Relaxed structures from a DFT study of an O vacancy near the interface of amorphous HfO2 on amorphous InGaZn4O7

They can include metastable forms and reference structures, such as a clean host or a free molecule. Learned potentials proposed many of the starting structures, and made any amorphous part.

A reaction's end (Ga11H2Hf40In11O156Zn44, charge +2), relaxed in r2SCAN:
264
Lattice="11 0 0 0 11 0 0 0 26.5684" pbc="T T T"
O 4.493 8.637 0.11
O 10.993 7.24 0.543
O 3.033 6.481 0.602
In 1.484 2.629 0.819
O 6.907 9.034 0.959
Zn 7.422 7.14 1.086
O 1.866 10.028 1.14
Zn 10.989 10.953 1.182
O 6.23 5.605 1.262
O 1.364 4.588 1.449
Zn 2.941 8.394 1.416
O 5.281 0.019 1.549
Zn 5.79 1.915 1.454
In 7.899 10.683 1.81
O 10.851 1.834 1.972
Zn 4.449 5.928 1.971
Zn 3.37 0.104 2.068
Zn 10.271 7.679 2.277
O 7.632 1.687 2.36
O 2.604 1.861 2.429
O 5.212 3.458 2.439
H 9.667 10.676 2.368
Zn 5.59 9.08 2.518
O 8.878 4.228 2.66
Zn 6.89 4.38 2.675
Ga 9.247 2.46 2.774
O 8.457 7.281 2.772
O 4.24 7.793 2.819
Zn 1.485 5.163 3.248
O 3.439 5.443 3.626
Zn 0.938 1.878 3.692
O 0.117 6.442 3.698
O 6.982 9.939 3.66
In 3.695 3.224 3.759
O 10.319 9.057 3.923
O 3.917 10.578 3.923
In 8.978 5.716 4.174
Zn 5.701 0.228 4.383
O 1.698 3.525 4.444
O 9.922 1.866 4.468
O 2.193 8.342 4.524
Zn 8.249 8.729 4.514
O 7.021 4.89 4.599
Ga 3.63 7.066 4.577
Zn 10.136 10.9 4.609
Ga 0.439 7.883 4.835
O 1.234 0.3 5.039
O 5.019 2.071 4.975
Ga 2.704 10.035 5.135
Zn 6.37 3.356 5.483
O 8.254 7.192 5.682
O 5.049 7.403 5.68
Zn 1.01 4.686 5.941
O 10.01 4.946 5.88
O 8.887 10.369 6.03
Zn 9.548 3.04 6.095
Zn 6.49 6.142 6.112
O 2.336 6.088 6.277
O 5.978 10.86 6.367
Ga 1.157 1.338 6.608
O 0.088 7.91 6.619
Zn 4.659 1.333 6.744
O 7.751 2.405 6.696
Zn 5.344 8.995 6.738
O 3.284 9.51 6.838
Ga 7.682 0.486 6.888
O 0.433 2.98 6.913
O 5.324 4.493 6.863
O 2.834 1.138 7.35
In 9.444 6.563 7.348
Zn 10.176 9.566 7.343
Zn 3.679 5.282 7.464
Zn 1.967 7.631 7.595
O 0.083 0.289 7.682
O 7.6 5.524 7.958
O 6.342 8.343 8.325
In 6.56 3.658 8.416
Ga 2.668 10.467 8.431
O 5.216 2.022 8.483
O 7.713 0.264 8.703
Zn 0.631 3.878 8.712
O 10.683 5.567 8.736
O 9.393 8.394 8.737
O 3.494 6.896 8.836
O 1.477 9.094 8.839
O 2.594 4.148 8.872
Zn 3.307 2.362 9.197
Ga 0.239 0.925 9.417
Zn 4.631 8.366 9.426
Zn 5.763 0.538 9.575
In 6.729 6.462 9.601
O 4.203 10.262 9.557
O 2.046 0.786 9.795
O 10.675 2.593 9.812
In 7.709 9.349 9.78
O 5.342 4.892 10.017
In 10.946 8.945 10.293
Zn 8.288 1.362 10.389
O 7.372 3.122 10.388
In 3.289 5.508 10.434
O 10.106 10.881 10.366
Ga 10.286 5.918 10.471
O 6.055 8.01 10.836
O 8.429 6.127 10.87
O 4.067 2.108 11.029
O 0.547 7.118 11.066
O 6.914 10.998 11.061
Zn 5.581 3.35 11.351
In 3.338 0.002 11.497
O 8.938 8.876 11.491
Zn 8.418 4.27 11.621
O 10.422 4.556 11.728
Zn 10.787 2.633 11.77
O 1.597 9.818 11.917
O 2.287 4.603 12.069
O 3.717 6.893 12.091
Zn 2.078 7.974 12.147
Zn 9.414 10.639 12.225
O 9.092 1.615 12.266
Zn 2.76 2.682 12.403
Zn 8.288 7.395 12.531
Ga 5.172 7.966 12.538
O 4.707 9.752 12.563
Zn 6.38 10.789 12.907
O 1.027 1.834 13.001
Zn 0.587 5.474 13.05
O 5.156 4.025 13.145
O 6.53 7.051 13.419
O 3.723 0.962 13.45
O 8.19 4.128 13.557
Zn 3.513 5.164 13.567
Zn 1.055 10.885 13.665
O 6.547 1.624 13.75
Ga 8.272 2.291 13.824
O 1.391 7.161 13.763
O 9.549 6.695 13.862
O 10.214 10.017 13.871
Zn 6.484 5.102 13.973
Zn 10.743 8.161 14.282
O 7.14 9.618 14.282
O 2.981 3.241 14.404
O 10.962 4.31 14.638
Zn 4.085 10.298 14.591
Hf 4.827 2.248 14.659
O 4.507 8.27 14.746
O 2.175 9.802 14.906
Hf 1.158 2.731 14.981
O 9.299 1.546 15.156
Hf 9.295 5.288 15.311
Hf 8.725 10.368 15.347
O 3.136 5.811 15.39
Hf 2.573 7.763 15.401
Hf 6.491 7.87 15.522
O 7.273 5.927 15.602
O 0.958 0.947 15.719
O 4.776 0.716 16.026
O 5.163 3.801 16.003
O 0.631 8.011 16.129
O 8.454 8.378 16.093
O 8.225 3.8 16.232
O 7.528 0.492 16.547
O 10.213 10.053 16.631
O 1.892 3.342 16.814
Hf 1.291 10.301 16.87
Hf 3.447 4.658 17.03
O 5.379 6.571 17.016
O 5.867 9.104 17.05
O 9.827 6.054 17.11
Hf 8.754 2.091 17.184
O 2.875 8.762 17.21
Hf 6.631 4.742 17.355
Hf 10.064 8.069 17.405
Hf 5.841 0.066 17.667
O 10.291 3.539 18.042
O 1.961 0.638 18.193
Hf 4.452 7.922 18.204
O 10.163 1.066 18.294
O 7.268 2.86 18.313
O 2.993 6.191 18.288
Hf 0.948 2.305 18.472
O 4.917 4.278 18.465
O 0.307 9.396 18.637
O 7.715 5.844 18.76
O 8.756 8.665 18.901
O 7.506 0.247 19.009
O 4.656 9.892 18.997
Hf 9.611 5.117 19.149
O 5.134 1.476 19.225
O 2.339 3.762 19.246
O 0.362 6.828 19.337
Hf 9.399 10.603 19.513
O 5.651 7.417 19.831
Hf 4.236 3.226 20.03
Hf 1.912 5.651 20.035
Hf 7.681 7.641 20.238
Hf 7.223 1.961 20.271
Hf 1.135 8.739 20.316
O 8.66 3.635 20.354
O 0.61 2.042 20.495
O 2.849 7.546 20.535
Hf 4.382 10.953 20.618
O 10.963 4.662 20.733
O 8.997 1.085 20.849
O 9.061 6.428 20.911
O 2.441 10.214 21.009
O 10.964 10.366 21.014
O 5.938 3.408 21.081
O 3.373 1.683 21.159
O 3.586 4.927 21.234
O 8.401 9.517 21.276
O 6.187 0.519 21.455
Hf 9.978 2.733 21.55
Hf 4.722 7.38 21.671
Hf 1.611 0.893 21.848
O 4.821 9.421 21.907
O 0.172 8.014 22.008
O 6.783 7.952 22.141
O 1.462 5.874 22.338
Hf 10.29 5.837 22.393
O 5.764 5.885 22.648
O 7.902 2.54 22.673
Hf 6.679 10.011 22.699
Hf 9.897 9.959 22.721
O 1.794 2.964 22.932
Hf 6.557 4.061 22.929
O 10.827 1.116 22.96
Hf 2.916 4.519 23.122
O 10.372 3.912 23.196
O 8.352 5.493 23.392
O 3.59 7.466 23.373
Hf 1.541 7.625 23.543
O 4.652 3.438 23.592
O 8.348 10.909 23.596
O 8.932 8.307 23.718
O 2.392 0.534 23.808
Hf 7.16 7.057 24.042
O 0.351 9.435 24.177
O 5.786 0.565 24.264
Hf 0.481 2.4 24.532
O 0.021 6.608 24.466
O 6.191 8.895 24.515
Hf 7.745 1.551 24.651
Hf 4.101 1.822 24.815
O 2.52 5.681 24.789
O 7.218 3.618 24.938
Zn 9.186 4.188 24.877
O 9.533 2.135 25.151
O 5.686 6.127 25.215
Hf 4.01 7.17 25.446
O 2.204 8.35 25.353
O 2.413 2.812 25.494
Hf 9.901 8.046 25.479
Hf 1.944 10.39 25.461
O 0.082 4.117 25.742
O 3.785 0.087 25.923
O 8.291 6.982 25.866
O 0.752 0.909 26.093
Hf 5.708 10.189 26.091
H 9.119 10.452 26.144
O 7.459 0.366 26.326
O 5.166 2.598 26.285
Zn 5.975 4.419 26.257
Hf 1.16 5.722 26.388
O 9.766 9.82 26.529

A reaction's end (Ga11H2Hf40In11O156Zn44, charge +2), relaxed in r2SCAN:
264
Lattice="11 0 0 0 11 0 0 0 26.5684" pbc="T T T"
O 4.478 8.608 0.131
O 0.091 7.498 0.636
H 0.768 8.214 0.596
O 2.968 6.507 0.655
In 1.458 2.64 0.827
O 6.909 9.003 0.913
Zn 7.338 7.094 1.092
Zn 0.091 10.961 1.117
O 1.802 9.91 1.192
O 6.168 5.55 1.298
O 1.266 4.609 1.438
H 9.745 10.015 1.382
Zn 5.828 1.832 1.461
Zn 3.014 8.423 1.497
O 5.211 10.964 1.518
In 7.943 10.634 1.69
Zn 3.317 0.084 2.043
O 10.839 1.724 2.034
Zn 4.432 5.989 1.993
O 7.729 1.558 2.383
O 2.596 1.863 2.422
Zn 10.166 7.872 2.393
Zn 5.621 9.114 2.512
O 5.329 3.314 2.561
O 8.878 4.194 2.706
Zn 6.898 4.386 2.713
O 8.426 7.235 2.727
Ga 9.266 2.436 2.831
O 4.289 7.811 2.881
Zn 1.47 5.217 3.219
O 3.436 5.45 3.617
O 7.043 9.99 3.622
Zn 0.967 1.882 3.713
O 0.11 6.538 3.68
In 3.702 3.224 3.752
O 10.289 9.186 3.95
O 3.928 10.623 3.924
In 8.978 5.755 4.173
Zn 5.723 0.264 4.368
O 1.695 3.563 4.414
O 9.945 1.899 4.538
O 2.201 8.384 4.53
O 7.037 4.919 4.637
Ga 3.609 7.049 4.644
Zn 8.197 8.875 4.709
Ga 0.437 7.965 4.829
Zn 10.18 10.971 4.767
O 5.004 2.083 5.024
O 1.262 0.336 5.081
Ga 2.739 10.066 5.149
Zn 6.349 3.382 5.494
O 8.263 7.239 5.689
O 5.05 7.415 5.718
Zn 1.032 4.729 5.92
O 10.029 4.999 5.874
Zn 9.555 3.102 6.135
Zn 6.498 6.163 6.142
O 8.877 10.371 6.097
O 2.382 6.133 6.242
O 5.998 10.866 6.356
Ga 1.177 1.396 6.639
O 0.099 7.95 6.612
O 7.759 2.437 6.719
Zn 4.673 1.331 6.774
Zn 5.344 9.012 6.767
Ga 7.675 0.524 6.93
O 0.469 3.049 6.917
O 5.322 4.514 6.885
O 3.294 9.534 6.859
O 2.843 1.161 7.385
In 9.448 6.603 7.359
Zn 10.242 9.596 7.423
Zn 3.688 5.319 7.493
Zn 1.982 7.684 7.591
O 0.035 0.382 7.675
O 7.6 5.557 7.963
O 6.343 8.366 8.347
In 6.559 3.681 8.433
O 5.223 2.035 8.504
Ga 2.669 10.498 8.457
O 7.697 0.291 8.736
Zn 0.64 3.912 8.73
O 10.684 5.594 8.735
O 3.468 6.937 8.846
O 9.398 8.411 8.755
O 1.41 9.167 8.793
O 2.602 4.181 8.884
Zn 3.311 2.391 9.216
Ga 0.227 0.959 9.432
Zn 4.637 8.381 9.462
Zn 5.743 0.57 9.634
In 6.736 6.484 9.623
O 4.189 10.275 9.584
O 2.033 0.812 9.815
O 10.671 2.63 9.818
In 7.711 9.371 9.801
O 5.338 4.92 10.026
In 10.955 8.976 10.338
Zn 8.274 1.383 10.414
O 7.365 3.147 10.404
O 10.094 10.906 10.369
In 3.282 5.538 10.456
Ga 10.294 5.942 10.474
O 8.439 6.143 10.876
O 6.056 8.028 10.86
O 4.075 2.117 11.037
O 0.572 7.132 11.046
O 6.911 0.009 11.09
Zn 5.573 3.377 11.368
In 3.321 0.012 11.524
O 8.949 8.89 11.501
Zn 8.425 4.288 11.634
O 10.425 4.577 11.728
Zn 10.78 2.651 11.78
O 1.579 9.817 11.91
O 2.293 4.612 12.085
O 3.716 6.915 12.088
Zn 2.076 7.98 12.165
Zn 9.411 10.659 12.241
O 9.085 1.627 12.281
Zn 2.748 2.686 12.407
Zn 8.303 7.408 12.544
Ga 5.167 7.973 12.577
O 4.704 9.764 12.579
Zn 6.376 10.798 12.936
O 1.02 1.845 12.991
Zn 0.581 5.457 13.071
O 5.146 4.028 13.168
O 6.549 7.04 13.41
O 3.707 0.967 13.457
O 8.19 4.123 13.562
Zn 3.491 5.137 13.622
Zn 1.042 10.899 13.695
O 6.54 1.629 13.777
Ga 8.269 2.29 13.849
O 1.389 7.138 13.762
O 9.551 6.682 13.874
O 10.213 10 13.869
Zn 6.489 5.101 13.967
Zn 10.745 8.147 14.302
O 7.157 9.597 14.274
O 2.963 3.234 14.405
O 10.948 4.291 14.644
Zn 4.079 10.285 14.593
Hf 4.81 2.247 14.678
O 4.518 8.224 14.71
O 2.182 9.761 14.883
Hf 1.153 2.72 15.005
O 9.305 1.533 15.168
Hf 9.287 5.274 15.329
O 3.104 5.781 15.45
Hf 2.575 7.737 15.394
Hf 8.736 10.345 15.355
Hf 6.51 7.849 15.508
O 0.972 0.893 15.644
O 7.268 5.902 15.606
O 4.768 0.693 16.016
O 5.116 3.78 16.042
O 0.637 7.968 16.136
O 8.465 8.355 16.098
O 8.213 3.775 16.237
O 7.536 0.468 16.55
O 10.233 10.021 16.619
O 1.87 3.321 16.837
Hf 1.301 10.278 16.861
O 5.373 6.545 17.008
O 5.877 9.093 17.006
Hf 3.411 4.654 17.122
O 9.82 6.03 17.128
Hf 8.752 2.068 17.2
O 2.892 8.747 17.187
Hf 6.606 4.705 17.36
Hf 10.076 8.045 17.424
Hf 5.842 0.058 17.659
O 1.955 0.658 18.122
O 10.276 3.505 18.055
Hf 4.479 7.92 18.165
O 10.15 1.028 18.308
O 7.253 2.833 18.317
O 3 6.215 18.386
Hf 0.925 2.277 18.521
O 4.901 4.248 18.509
O 0.318 9.37 18.633
O 7.688 5.813 18.754
O 8.751 8.634 18.918
O 7.483 0.23 19.017
O 4.708 9.863 18.968
O 5.1 1.46 19.221
Hf 9.578 5.083 19.163
O 2.321 3.758 19.267
O 0.325 6.813 19.361
Hf 9.361 10.58 19.553
O 5.613 7.386 19.828
Hf 4.201 3.184 20.076
Hf 1.864 5.632 20.106
Hf 7.659 7.616 20.248
Hf 7.21 1.944 20.283
O 8.657 3.598 20.368
Hf 1.048 8.723 20.355
O 0.621 1.946 20.529
Hf 4.364 10.925 20.582
O 10.946 4.638 20.743
O 2.405 10.242 20.703
O 2.714 7.525 20.759
O 8.976 1.078 20.852
O 8.994 6.36 20.917
O 10.884 10.305 21.043
O 5.915 3.368 21.105
O 3.35 1.626 21.209
O 3.591 4.945 21.243
O 8.377 9.486 21.312
O 6.176 0.486 21.448
Hf 9.998 2.695 21.565
Hf 4.695 7.318 21.663
Hf 1.59 0.717 21.879
O 4.767 9.385 21.882
O 6.732 7.901 22.136
O 10.995 7.91 22.058
O 1.424 5.843 22.371
Hf 10.245 5.833 22.407
O 7.896 2.499 22.695
O 5.743 5.827 22.686
Hf 6.676 9.969 22.659
O 1.711 3.088 22.881
Hf 9.964 9.895 22.854
O 10.806 1.083 22.976
Hf 6.538 3.987 22.964
Hf 2.927 4.515 23.139
O 10.325 3.894 23.209
O 1.391 9.71 23.166
O 8.305 5.445 23.437
O 3.642 7.394 23.418
Hf 1.627 7.674 23.407
O 4.625 3.384 23.609
O 8.318 10.838 23.585
O 8.882 8.179 23.67
O 2.332 0.898 23.874
Hf 7.061 6.988 24.042
O 5.756 0.58 24.293
Hf 0.524 2.429 24.492
O 0.031 6.657 24.518
O 6.169 8.867 24.504
Hf 7.788 1.476 24.656
O 2.547 5.619 24.846
Hf 4.061 1.814 24.868
Zn 9.136 4.123 24.874
O 7.16 3.533 24.974
O 10.62 9.725 25.002
O 9.557 2.123 25.16
Hf 1.795 10.382 25.172
O 5.611 6.086 25.261
O 2.076 8.309 25.317
Hf 9.794 7.961 25.388
O 2.394 2.93 25.528
Hf 3.958 7.159 25.482
O 0.05 4.151 25.73
O 3.683 10.972 25.807
O 8.198 6.92 25.901
Hf 5.642 10.184 26.04
O 0.81 0.933 26.123
Zn 5.907 4.362 26.278
Hf 1.175 5.697 26.313
O 7.348 0.396 26.35
O 5.055 2.591 26.399

A reaction's end (Ga11H2Hf40In11O156Zn44, charge +2), relaxed in r2SCAN:
264
Lattice="11 0 0 0 11 0 0 0 26.5684" pbc="T T T"
O 4.486 8.632 0.098
O 10.987 7.233 0.528
O 3.022 6.477 0.581
In 1.466 2.626 0.797
O 6.903 9.03 0.935
Zn 7.409 7.134 1.066
O 1.851 10.024 1.126
O 6.218 5.598 1.248
Zn 10.983 10.947 1.17
Zn 5.779 1.906 1.431
O 1.354 4.583 1.434
Zn 2.923 8.39 1.384
O 5.263 0.011 1.534
In 7.895 10.678 1.785
Zn 4.432 5.917 1.943
O 10.838 1.829 1.958
Zn 3.353 0.099 2.051
O 7.618 1.678 2.348
Zn 10.265 7.666 2.261
O 2.587 1.857 2.412
O 5.201 3.448 2.423
H 9.657 10.678 2.37
Zn 5.578 9.082 2.479
O 8.866 4.22 2.64
Zn 6.878 4.372 2.655
Ga 9.233 2.453 2.756
O 8.448 7.273 2.756
O 4.232 7.791 2.789
Zn 1.476 5.152 3.236
O 3.429 5.44 3.61
O 6.971 9.93 3.637
Zn 0.925 1.871 3.677
In 3.683 3.214 3.74
O 0.105 6.428 3.687
O 10.312 9.04 3.905
O 3.9 10.573 3.91
In 8.97 5.703 4.155
Zn 5.689 0.216 4.36
O 1.689 3.515 4.435
O 9.909 1.859 4.451
Ga 3.64 7.077 4.529
O 2.185 8.329 4.511
Zn 8.235 8.703 4.468
O 7.011 4.88 4.582
Zn 10.117 10.889 4.57
Ga 0.431 7.867 4.821
O 1.214 0.287 5.027
O 5.007 2.06 4.958
Ga 2.688 10.027 5.12
Zn 6.355 3.347 5.459
O 8.246 7.182 5.662
O 5.039 7.393 5.66
Zn 0.994 4.664 5.936
O 9.996 4.93 5.864
O 8.88 10.372 6.006
Zn 9.533 3.026 6.074
Zn 6.482 6.132 6.091
O 2.301 6.066 6.288
O 5.966 10.852 6.351
Ga 1.139 1.319 6.599
O 0.075 7.904 6.605
Zn 4.644 1.326 6.725
O 7.735 2.397 6.683
Zn 5.335 8.987 6.714
O 5.315 4.481 6.844
O 3.272 9.495 6.821
Ga 7.671 0.478 6.863
O 0.41 2.958 6.911
O 2.822 1.123 7.33
In 9.437 6.545 7.326
Zn 10.153 9.56 7.308
Zn 3.668 5.269 7.438
Zn 1.958 7.611 7.582
O 0.085 0.265 7.688
O 7.593 5.51 7.936
O 6.334 8.327 8.299
In 6.553 3.644 8.393
Ga 2.665 10.449 8.414
O 5.205 2.01 8.471
O 7.714 0.253 8.682
Zn 0.624 3.856 8.706
O 10.657 5.535 8.727
O 9.373 8.384 8.706
O 3.493 6.876 8.825
O 1.488 9.066 8.842
O 2.585 4.131 8.856
Zn 3.3 2.349 9.183
Ga 0.249 0.906 9.422
Zn 4.626 8.348 9.399
Zn 5.784 0.517 9.531
O 4.219 10.251 9.521
In 6.726 6.442 9.58
O 2.06 0.767 9.78
In 7.691 9.333 9.757
O 10.717 2.575 9.855
O 5.34 4.875 9.992
In 10.908 8.912 10.243
Zn 8.294 1.361 10.373
O 7.373 3.113 10.37
In 3.288 5.477 10.411
O 10.113 10.859 10.363
Ga 10.276 5.882 10.465
O 6.065 7.996 10.811
O 8.42 6.103 10.861
O 4.038 2.126 11.03
O 0.534 7.103 11.035
O 6.926 10.995 11.045
Zn 5.581 3.341 11.33
In 3.385 0.015 11.462
O 8.919 8.851 11.466
Zn 8.409 4.253 11.626
O 10.421 4.543 11.747
Zn 10.809 2.62 11.821
O 1.645 9.828 11.883
O 2.277 4.598 12.068
O 3.725 6.89 12.055
Zn 2.09 7.97 12.056
Zn 9.361 10.621 12.198
O 9.098 1.615 12.252
Zn 2.756 2.676 12.451
Zn 8.262 7.373 12.514
Ga 5.174 7.975 12.503
O 4.724 9.758 12.518
Zn 6.38 10.792 12.898
Zn 0.588 5.52 13.039
O 1.01 1.817 13.135
O 5.159 4.035 13.111
O 3.753 0.975 13.44
O 6.496 7.053 13.427
Zn 3.535 5.196 13.519
Zn 1.05 10.83 13.529
O 8.187 4.13 13.563
O 6.557 1.624 13.733
O 1.387 7.252 13.702
Ga 8.281 2.291 13.813
O 9.547 6.698 13.832
O 10.215 10.031 13.829
Zn 6.468 5.083 14.027
Zn 10.715 8.176 14.269
O 7.165 9.625 14.266
O 3.004 3.253 14.424
Zn 4.067 10.361 14.617
Hf 4.855 2.276 14.652
O 0.005 4.368 14.657
O 4.486 8.385 14.747
O 2.09 10.004 14.991
O 9.307 1.535 15.133
Hf 1.174 2.81 15.063
Hf 9.3 5.316 15.314
O 3.16 5.923 15.301
Hf 8.749 10.377 15.343
Hf 2.544 7.854 15.35
Hf 6.499 7.902 15.505
O 7.295 5.96 15.616
O 5.249 3.874 15.92
O 4.795 0.768 16.037
O 0.623 7.931 16.087
O 8.467 8.394 16.088
O 8.261 3.808 16.22
O 0.843 1.299 16.266
O 7.57 0.476 16.572
O 10.284 10.048 16.569
O 1.984 3.538 16.831
Hf 3.547 4.811 16.956
O 5.329 6.558 16.978
O 5.878 9.104 17.042
Hf 1.313 10.386 16.983
O 9.819 6.059 17.118
Hf 8.808 2.095 17.174
O 2.862 8.795 17.189
Hf 6.67 4.724 17.358
Hf 10.095 8.074 17.392
Hf 5.86 0.076 17.679
O 10.31 3.529 18.031
Hf 4.444 7.939 18.184
O 10.139 1.034 18.331
O 7.288 2.836 18.284
O 3.006 6.217 18.3
O 2.067 0.593 18.388
Hf 1.004 2.289 18.356
O 4.93 4.259 18.42
O 0.333 9.384 18.615
O 7.713 5.842 18.752
O 8.772 8.659 18.892
O 7.468 0.22 19.043
O 4.657 9.895 18.978
Hf 9.621 5.117 19.139
O 5.132 1.481 19.213
O 2.305 3.733 19.307
O 0.353 6.822 19.319
Hf 9.368 10.602 19.534
O 5.642 7.416 19.805
Hf 4.216 3.223 19.997
Hf 1.898 5.631 20.034
Hf 7.676 7.64 20.222
Hf 7.205 1.961 20.276
O 8.657 3.627 20.33
Hf 1.129 8.73 20.32
O 0.586 2.027 20.444
O 2.829 7.546 20.543
Hf 4.358 10.949 20.602
O 10.954 4.666 20.724
O 8.968 1.078 20.869
O 9.051 6.424 20.899
O 2.428 10.2 21.035
O 10.944 10.351 21
O 5.921 3.418 21.058
O 3.378 1.686 21.159
O 3.595 4.951 21.218
O 8.382 9.508 21.274
O 6.157 0.521 21.453
Hf 9.991 2.726 21.509
Hf 4.71 7.362 21.649
Hf 1.593 0.908 21.799
O 4.814 9.408 21.876
O 0.159 8.006 22.002
O 6.772 7.939 22.123
O 1.452 5.866 22.323
Hf 10.274 5.829 22.387
O 5.753 5.881 22.646
O 7.865 2.529 22.657
Hf 6.659 10.004 22.681
Hf 9.885 9.955 22.714
O 10.82 1.113 22.932
O 1.781 2.974 22.902
Hf 6.539 4.054 22.914
Hf 2.913 4.52 23.101
O 10.357 3.9 23.173
O 8.343 5.486 23.38
O 3.585 7.461 23.356
Hf 1.536 7.618 23.528
O 4.64 3.431 23.577
O 8.332 10.897 23.588
O 8.922 8.298 23.706
O 2.361 0.555 23.799
Hf 7.15 7.05 24.026
O 0.332 9.43 24.173
O 5.771 0.554 24.251
Hf 0.476 2.39 24.501
O 0.014 6.602 24.456
O 6.172 8.886 24.497
Hf 7.731 1.547 24.628
Hf 4.082 1.815 24.794
O 2.511 5.681 24.769
O 7.208 3.613 24.927
Zn 9.176 4.174 24.859
O 9.525 2.122 25.123
O 5.678 6.122 25.207
O 2.202 8.354 25.332
Hf 4.005 7.17 25.426
Hf 1.927 10.394 25.436
O 2.4 2.815 25.475
Hf 9.892 8.041 25.466
O 0.07 4.107 25.724
O 3.77 0.08 25.903
O 8.283 6.976 25.853
O 0.738 0.909 26.082
Hf 5.695 10.188 26.068
H 9.122 10.453 26.119
Zn 5.961 4.411 26.24
O 7.438 0.372 26.314
O 5.146 2.593 26.269
Hf 1.149 5.713 26.367
O 9.75 9.816 26.526
